Relaxed structures from a DFT study of HfCp(NMe2)3 adsorbed on Si(100)-(2×1), with one OH and one H on each dimer, and every OH on the same side of the row

They can include metastable forms and reference structures, such as a clean host or a free molecule. Learned potentials proposed many of the starting structures, and made any amorphous part.

A slab (C11H47HfN3O4Si56), relaxed in r2SCAN+rVV10 with the first 32 atoms held:
122
Lattice="10.8715 0 0 0 10.8715 0 0 0 35" pbc="T T F"
H 0.806 0.806 5.006
H 6.239 0.804 5
H 1.912 1.912 5.006
H 7.35 1.914 5
H 3.524 3.524 5.006
H 8.957 3.522 5
H 4.63 4.63 5.006
H 10.068 4.632 5
H 0.804 6.239 5
H 6.242 6.242 5.006
H 7.348 7.348 5.006
H 1.914 7.35 5
H 3.522 8.957 5
H 8.959 8.959 5.006
H 4.632 10.068 5
H 10.066 10.066 5.006
Si 0 0 5.928
Si 5.436 0 5.928
Si 2.718 2.718 5.928
Si 8.154 2.718 5.928
Si 0 5.436 5.928
Si 5.436 5.436 5.928
Si 2.718 8.154 5.928
Si 8.154 8.154 5.928
Si 4.077 1.359 7.287
Si 9.513 1.359 7.287
Si 1.359 4.077 7.287
Si 6.795 4.077 7.287
Si 4.077 6.795 7.287
Si 9.513 6.795 7.287
Si 1.359 9.513 7.287
Si 6.795 9.513 7.287
Si 8.131 0.021 8.642
Si 5.448 2.702 8.648
Si 10.852 2.743 8.642
Si 8.181 5.416 8.646
Si 2.691 5.457 8.646
Si 0.024 8.122 8.644
Si 5.416 8.176 8.64
Si 2.743 10.852 8.644
Si 1.366 1.37 9.921
Si 4.059 4.077 9.938
Si 6.799 6.801 9.921
Si 9.512 9.503 9.913
Si 6.794 1.364 10.069
Si 9.529 4.086 10.081
Si 1.35 6.779 10.091
Si 4.077 9.505 10.075
Si 5.439 5.44 11.231
Si 0.019 10.853 11.21
Si 2.703 2.72 11.28
Si 8.168 8.145 11.251
Si 8.17 2.719 11.453
Si 0.013 5.417 11.523
Si 2.72 8.136 11.469
Si 5.441 10.868 11.46
Si 9.605 1.281 12.671
Si 4.013 1.405 12.719
Si 6.741 4.149 12.691
Si 4.145 6.716 12.727
Si 6.867 9.451 12.716
Si 1.296 9.569 12.703
Si 1.431 3.991 12.824
Si 9.44 6.856 12.758
Si 2.226 0.469 13.932
Si 4.978 3.189 13.899
Si 7.599 5.957 13.929
Si 5.912 7.68 13.943
Si 10.364 8.682 13.925
Si 8.66 10.398 13.919
Si 0.483 2.146 13.995
Si 3.285 4.919 13.993
H 10.163 4.924 15.191
H 2.593 0.058 15.323
H 5.416 2.791 15.272
H 7.869 5.586 15.348
H 10.742 8.376 15.339
O 10.771 2.304 15.53
O 3.019 5.447 15.534
O 5.474 8.123 15.488
O 8.213 10.856 15.461
H 8.798 0.65 15.845
H 0.737 5.781 15.751
H 5.982 8.854 15.853
H 0.094 3.08 16.128
C 10.63 5.413 16.059
H 3.192 2.428 16.251
H 3.02 4.819 16.295
H 9.993 6.273 16.313
H 8.861 3.626 16.735
H 5.072 3.921 17.113
N 10.748 4.478 17.173
H 1.782 2.246 17.298
C 2.846 2.499 17.292
H 0.976 7.603 17.272
C 9.412 4.044 17.587
H 3.515 6.981 17.758
H 3.375 1.721 17.859
N 3.09 3.827 17.856
C 4.516 4.047 18.049
H 8.812 4.88 17.977
C 1.361 7.225 18.206
H 9.483 3.273 18.356
H 4.707 5.053 18.417
C 2.707 6.903 18.471
Hf 1.392 4.715 18.604
H 4.928 3.329 18.771
C 0.604 6.952 19.373
H 10.409 7.094 19.481
C 2.788 6.431 19.805
H 2.392 2.062 19.924
N 0.787 3.413 20.041
H 3.682 6.093 20.309
C 1.491 6.472 20.367
H 0.869 1.347 20.475
C 1.499 2.246 20.522
H 9.976 4.588 20.522
H 9.789 2.867 20.859
C 10.508 3.699 20.872
H 1.223 6.171 21.369
H 1.813 2.371 21.569
H 10.794 3.868 21.922

A slab (C11H47HfN3O4Si56), relaxed in r2SCAN+rVV10 with the first 32 atoms held:
122
Lattice="10.8715 0 0 0 10.8715 0 0 0 35" pbc="T T F"
H 0.806 0.806 5.006
H 6.239 0.804 5
H 1.912 1.912 5.006
H 7.35 1.914 5
H 3.524 3.524 5.006
H 8.957 3.522 5
H 4.63 4.63 5.006
H 10.068 4.632 5
H 0.804 6.239 5
H 6.242 6.242 5.006
H 7.348 7.348 5.006
H 1.914 7.35 5
H 3.522 8.957 5
H 8.959 8.959 5.006
H 4.632 10.068 5
H 10.066 10.066 5.006
Si 0 0 5.928
Si 5.436 0 5.928
Si 2.718 2.718 5.928
Si 8.154 2.718 5.928
Si 0 5.436 5.928
Si 5.436 5.436 5.928
Si 2.718 8.154 5.928
Si 8.154 8.154 5.928
Si 4.077 1.359 7.287
Si 9.513 1.359 7.287
Si 1.359 4.077 7.287
Si 6.795 4.077 7.287
Si 4.077 6.795 7.287
Si 9.513 6.795 7.287
Si 1.359 9.513 7.287
Si 6.795 9.513 7.287
Si 8.132 0.022 8.646
Si 5.458 2.689 8.639
Si 10.85 2.741 8.644
Si 8.176 5.422 8.645
Si 2.694 5.459 8.643
Si 0.016 8.132 8.644
Si 5.413 8.178 8.645
Si 2.745 10.851 8.642
Si 1.365 1.36 9.918
Si 4.074 4.066 9.91
Si 6.795 6.803 9.929
Si 9.504 9.507 9.93
Si 6.793 1.356 10.081
Si 9.516 4.085 10.077
Si 1.354 6.797 10.077
Si 4.082 9.517 10.083
Si 2.722 2.714 11.245
Si 5.447 5.407 11.22
Si 0.026 10.849 11.228
Si 8.144 8.161 11.271
Si 8.158 2.721 11.464
Si 0.004 5.438 11.484
Si 2.722 8.149 11.468
Si 5.446 10.867 11.493
Si 9.601 1.286 12.675
Si 4.013 1.431 12.727
Si 1.443 4.016 12.736
Si 6.734 4.141 12.726
Si 4.155 6.704 12.674
Si 9.442 6.863 12.737
Si 1.303 9.571 12.739
Si 6.858 9.449 12.785
Si 2.218 0.509 13.938
Si 0.494 2.21 13.925
Si 4.937 3.226 13.938
Si 7.644 5.942 13.945
Si 10.362 8.664 13.94
Si 8.681 10.404 13.943
Si 3.23 4.955 13.966
Si 5.892 7.625 13.955
H 2.576 0.164 15.35
H 5.32 2.827 15.328
H 8.02 5.553 15.341
O 5.189 7.902 15.406
H 10.7 8.303 15.352
O 8.305 0.04 15.488
O 10.801 2.564 15.461
O 2.7 5.33 15.487
H 8.857 0.764 15.806
H 0.457 3.204 15.951
H 3.159 5.985 16.047
H 2.038 8.108 16.129
H 5.633 8.059 16.295
H 7.965 8.321 16.744
H 5.359 5.747 16.849
H 3.383 9.025 16.776
H 6.395 10.218 16.81
C 2.545 8.387 17.063
H 4.789 4.144 17.327
H 6.524 4.535 17.378
H 1.289 6.052 17.355
C 5.516 4.931 17.568
H 7.628 6.881 17.728
C 7.547 7.969 17.698
H 1.83 8.984 17.654
N 3.005 7.212 17.788
N 6.155 8.385 17.848
C 6.048 9.841 17.778
H 5.01 10.162 17.906
C 1.879 6.395 18.214
H 8.179 8.386 18.496
H 6.653 10.328 18.556
H 2.231 5.509 18.751
N 5.377 5.394 18.946
H 1.196 6.95 18.877
Hf 4.73 7.307 18.927
H 5.003 3.463 19.702
H 6.695 3.966 19.762
C 5.663 4.327 19.872
H 3.911 10.087 20.144
C 4.17 9.119 20.548
H 2.201 8.083 20.635
C 3.266 8.062 20.808
H 6.378 9.262 20.811
H 5.529 4.655 20.902
C 5.47 8.687 20.905
C 4.008 6.97 21.309
C 5.372 7.358 21.368
H 3.607 6.006 21.586
H 6.195 6.743 21.697

A slab (C11H47HfN3O4Si56), relaxed in r2SCAN+rVV10 with the first 32 atoms held:
122
Lattice="10.8715 0 0 0 10.8715 0 0 0 35" pbc="T T F"
H 0.806 0.806 5.006
H 6.239 0.804 5
H 1.912 1.912 5.006
H 7.35 1.914 5
H 3.524 3.524 5.006
H 8.957 3.522 5
H 4.63 4.63 5.006
H 10.068 4.632 5
H 0.804 6.239 5
H 6.242 6.242 5.006
H 7.348 7.348 5.006
H 1.914 7.35 5
H 3.522 8.957 5
H 8.959 8.959 5.006
H 4.632 10.068 5
H 10.066 10.066 5.006
Si 0 0 5.928
Si 5.436 0 5.928
Si 2.718 2.718 5.928
Si 8.154 2.718 5.928
Si 0 5.436 5.928
Si 5.436 5.436 5.928
Si 2.718 8.154 5.928
Si 8.154 8.154 5.928
Si 4.077 1.359 7.287
Si 9.513 1.359 7.287
Si 1.359 4.077 7.287
Si 6.795 4.077 7.287
Si 4.077 6.795 7.287
Si 9.513 6.795 7.287
Si 1.359 9.513 7.287
Si 6.795 9.513 7.287
Si 8.133 0.023 8.645
Si 5.46 2.704 8.644
Si 10.847 2.741 8.643
Si 8.169 5.413 8.644
Si 2.696 5.46 8.646
Si 0.028 8.134 8.643
Si 5.414 8.174 8.646
Si 2.739 10.841 8.64
Si 1.353 1.347 9.911
Si 4.082 4.087 9.927
Si 6.785 6.787 9.931
Si 9.521 9.516 9.921
Si 6.799 1.368 10.077
Si 9.508 4.079 10.077
Si 1.366 6.802 10.084
Si 4.073 9.505 10.081
Si 2.735 2.688 11.21
Si 8.182 8.128 11.224
Si 0.003 -0.001 11.254
Si 5.424 5.445 11.278
Si 5.44 0 11.459
Si 8.159 2.721 11.486
Si 0.004 5.435 11.464
Si 2.728 8.147 11.501
Si 9.59 1.299 12.748
Si 4.016 1.419 12.718
Si 1.445 3.988 12.657
Si 6.729 4.149 12.739
Si 9.457 6.854 12.739
Si 6.881 9.434 12.666
Si 1.297 9.586 12.736
Si 4.137 6.726 12.8
Si 2.221 0.514 13.941
Si 0.523 2.244 13.947
Si 4.931 3.214 13.934
Si 7.648 5.948 13.949
Si 10.37 8.665 13.941
Si 8.638 10.356 13.925
Si 3.173 4.89 13.964
Si 5.962 7.691 13.951
H 2.593 0.152 15.345
H 5.315 2.801 15.321
O 2.468 5.126 15.426
H 8.006 5.586 15.357
H 10.724 8.323 15.353
O 0.049 2.669 15.48
O 5.579 8.215 15.485
O 8.044 10.685 15.455
H 6.13 8.939 15.805
H 0.532 3.378 15.936
H 8.574 0.411 15.991
H 10.465 5.726 16.137
H 2.941 5.328 16.291
H 5.228 5.812 16.537
H 0.896 6.515 17.01
H 3.588 7.557 16.994
H 3.691 2.294 17.052
H 9.359 3.788 17.116
C 10.858 5.928 17.144
H 5.048 4.209 17.267
H 1.142 1.669 17.547
C 4.936 5.276 17.452
H 10.119 6.554 17.668
N 3.57 5.605 17.84
N 0.245 4.693 17.872
C 3.21 2.328 18.019
C 3.448 7.064 17.964
C 9.877 3.963 18.068
H 5.657 5.573 18.228
C 1.865 1.988 18.283
H 2.472 7.344 18.363
H 10.062 2.994 18.532
H 4.212 7.461 18.646
H 9.188 4.524 18.717
Hf 2.068 4.481 18.776
C 3.812 2.721 19.242
H 4.833 3.047 19.372
C 1.628 2.187 19.663
H 0.693 2.028 20.181
C 2.835 2.634 20.259
H 10.543 5.88 20.293
N 1.748 5.654 20.407
H 3.81 5.634 20.826
C 0.498 6.112 20.966
H 0.509 7.201 21.128
H 2.976 2.875 21.301
C 2.867 5.973 21.268
H 2.954 7.058 21.426
H 0.286 5.646 21.941
H 2.775 5.505 22.261

A slab (C11H47HfN3O4Si56), relaxed in r2SCAN+rVV10 with the first 32 atoms held:
122
Lattice="10.8715 0 0 0 10.8715 0 0 0 35" pbc="T T F"
H 0.806 0.806 5.006
H 6.239 0.804 5
H 1.912 1.912 5.006
H 7.35 1.914 5
H 3.524 3.524 5.006
H 8.957 3.522 5
H 4.63 4.63 5.006
H 10.068 4.632 5
H 0.804 6.239 5
H 6.242 6.242 5.006
H 7.348 7.348 5.006
H 1.914 7.35 5
H 3.522 8.957 5
H 8.959 8.959 5.006
H 4.632 10.068 5
H 10.066 10.066 5.006
Si 0 0 5.928
Si 5.436 0 5.928
Si 2.718 2.718 5.928
Si 8.154 2.718 5.928
Si 0 5.436 5.928
Si 5.436 5.436 5.928
Si 2.718 8.154 5.928
Si 8.154 8.154 5.928
Si 4.077 1.359 7.287
Si 9.513 1.359 7.287
Si 1.359 4.077 7.287
Si 6.795 4.077 7.287
Si 4.077 6.795 7.287
Si 9.513 6.795 7.287
Si 1.359 9.513 7.287
Si 6.795 9.513 7.287
Si 8.134 0.024 8.646
Si 5.466 2.703 8.642
Si 10.846 2.74 8.645
Si 8.168 5.407 8.644
Si 2.694 5.461 8.643
Si 0.027 8.141 8.644
Si 5.412 8.176 8.644
Si 2.731 10.844 8.644
Si 1.341 1.346 9.924
Si 4.088 4.09 9.916
Si 6.783 6.784 9.922
Si 9.524 9.524 9.927
Si 6.805 1.37 10.079
Si 9.503 4.071 10.082
Si 1.361 6.802 10.079
Si 4.069 9.507 10.078
Si 2.752 2.684 11.195
Si 8.191 8.114 11.208
Si 10.853 0.015 11.289
Si 5.416 5.452 11.273
Si 5.444 10.87 11.448
Si 8.158 2.716 11.508
Si 10.866 5.437 11.459
Si 2.718 8.149 11.495
Si 1.441 3.978 12.623
Si 6.886 9.419 12.626
Si 4.022 1.413 12.713
Si 6.72 4.16 12.733
Si 9.449 6.848 12.745
Si 1.287 9.579 12.739
Si 9.567 1.3 12.825
Si 4.128 6.737 12.799
Si 2.233 0.496 13.935
Si 0.562 2.242 13.946
Si 4.924 3.22 13.923
Si 3.162 4.885 13.929
Si 5.958 7.709 13.945
Si 7.632 5.953 13.955
Si 10.367 8.653 13.951
Si 8.604 10.314 13.955
H 2.61 0.148 15.339
H 5.292 2.855 15.324
O 2.458 5.103 15.435
H 7.963 5.566 15.36
H 10.732 8.296 15.355
O 0.286 2.808 15.488
O 5.59 8.297 15.455
O 7.907 10.498 15.456
H 0.885 3.533 15.722
H 6.169 9.02 15.735
H 8.234 0.295 16.076
H 8.547 2.678 16.08
H 3.023 5.47 16.124
H 5.115 5.46 16.177
H 9.903 6.252 16.503
H 10.054 4.511 16.741
H 6.188 1.723 16.974
C 8.335 2.32 17.079
C 5.349 5.744 17.222
H 6.217 6.399 17.168
H 4.021 3.406 17.259
C 9.937 5.458 17.262
C 7.091 1.832 17.556
H 4.508 6.347 17.603
H 8.341 7.518 17.796
H 10.838 5.642 17.87
N 5.599 4.59 18.05
H 10.281 2.623 18.115
N 8.74 5.458 18.073
C 9.25 2.31 18.165
C 4.405 3.79 18.218
C 8.501 6.792 18.608
Hf 7.439 4.036 18.744
H 3.596 4.378 18.682
C 7.236 1.538 18.93
H 4.59 2.931 18.868
H 9.356 7.148 19.202
C 8.572 1.833 19.304
H 7.618 6.809 19.253
H 6.467 1.154 19.585
H 8.989 1.717 20.293
N 7.268 4.496 20.727
H 5.202 4.813 20.841
H 9.349 4.313 20.971
C 6.075 4.766 21.494
C 8.445 4.47 21.568
H 6.15 5.728 22.024
H 8.575 5.422 22.106
H 8.402 3.672 22.327
H 5.89 3.995 22.259

A slab (C11H47HfN3O4Si56), relaxed in r2SCAN+rVV10 with the first 32 atoms held:
122
Lattice="10.8715 0 0 0 10.8715 0 0 0 35" pbc="T T F"
H 0.806 0.806 5.006
H 6.239 0.804 5
H 1.912 1.912 5.006
H 7.35 1.914 5
H 3.524 3.524 5.006
H 8.957 3.522 5
H 4.63 4.63 5.006
H 10.068 4.632 5
H 0.804 6.239 5
H 6.242 6.242 5.006
H 7.348 7.348 5.006
H 1.914 7.35 5
H 3.522 8.957 5
H 8.959 8.959 5.006
H 4.632 10.068 5
H 10.066 10.066 5.006
Si 0 0 5.928
Si 5.436 0 5.928
Si 2.718 2.718 5.928
Si 8.154 2.718 5.928
Si 0 5.436 5.928
Si 5.436 5.436 5.928
Si 2.718 8.154 5.928
Si 8.154 8.154 5.928
Si 4.077 1.359 7.287
Si 9.513 1.359 7.287
Si 1.359 4.077 7.287
Si 6.795 4.077 7.287
Si 4.077 6.795 7.287
Si 9.513 6.795 7.287
Si 1.359 9.513 7.287
Si 6.795 9.513 7.287
Si 8.132 0.023 8.646
Si 5.457 2.694 8.644
Si 10.853 2.736 8.646
Si 8.194 5.399 8.637
Si 2.693 5.462 8.646
Si 0.018 8.134 8.646
Si 5.41 8.179 8.638
Si 2.729 10.863 8.647
Si 1.352 1.368 9.949
Si 4.063 4.066 9.918
Si 6.807 6.787 9.884
Si 9.514 9.519 9.929
Si 6.802 1.364 10.084
Si 9.529 4.067 10.092
Si 1.35 6.794 10.085
Si 4.068 9.522 10.066
Si 5.469 5.412 11.19
Si 8.156 8.13 11.216
Si 2.71 2.731 11.277
Si 10.87 10.867 11.271
Si 5.423 0.008 11.46
Si 8.187 2.693 11.495
Si 0.023 5.415 11.501
Si 2.703 8.175 11.464
Si 4.164 6.719 12.62
Si 3.995 1.42 12.734
Si 6.744 4.139 12.703
Si 9.443 6.849 12.71
Si 6.848 9.428 12.672
Si 9.6 1.266 12.791
Si 1.438 4.002 12.812
Si 1.29 9.594 12.763
Si 4.958 3.217 13.914
Si 3.295 4.981 13.929
Si 7.633 5.953 13.912
Si 5.909 7.633 13.882
Si 10.359 8.629 13.937
Si 8.622 10.297 13.944
Si 2.217 0.512 14.001
Si 0.486 2.217 14.083
H 8.764 3.23 14.821
H 10.573 4.937 15.096
H 2.743 0.057 15.311
H 5.354 2.863 15.316
H 7.957 5.63 15.336
H 10.691 8.222 15.339
O 5.311 7.935 15.42
O 3.025 5.553 15.472
O 8.072 10.482 15.519
H 7.244 0.094 15.604
H 8.948 1.701 15.729
C 9.235 2.748 15.691
N 10.709 2.872 15.652
H 3.617 6.27 15.734
C 0.146 4.295 15.872
H 1.215 4.477 15.898
O 0.097 0.221 16.05
H 5.954 8.249 16.063
H 2.89 2.866 16.244
H 10.592 10.227 16.241
H 8.867 3.248 16.587
H 10.593 4.599 16.833
C 2.685 2.531 17.25
H 3.515 0.459 17.276
H 1.378 9.257 17.307
Hf 0.525 1.29 17.718
C 3.032 1.271 17.798
H 8.693 0.522 18.033
H 7.777 2.04 18.139
H 1.699 4.299 18.166
C 2.058 3.288 18.266
C 1.044 9.193 18.346
H 0.446 8.273 18.448
C 8.577 1.445 18.608
N 9.829 2.183 18.676
N 0.292 10.366 18.737
H 8.874 4.045 18.966
H 1.946 9.05 18.971
C 2.624 1.258 19.152
C 2.024 2.5 19.44
C 9.643 3.403 19.426
H 10.565 3.978 19.485
H 8.225 1.169 19.612
H 2.73 0.429 19.835
C 10.81 10.275 20.135
H 10.181 9.393 20.333
H 1.591 2.785 20.387
H 10.263 0.291 20.456
H 9.302 3.196 20.453
H 0.827 10.176 20.785
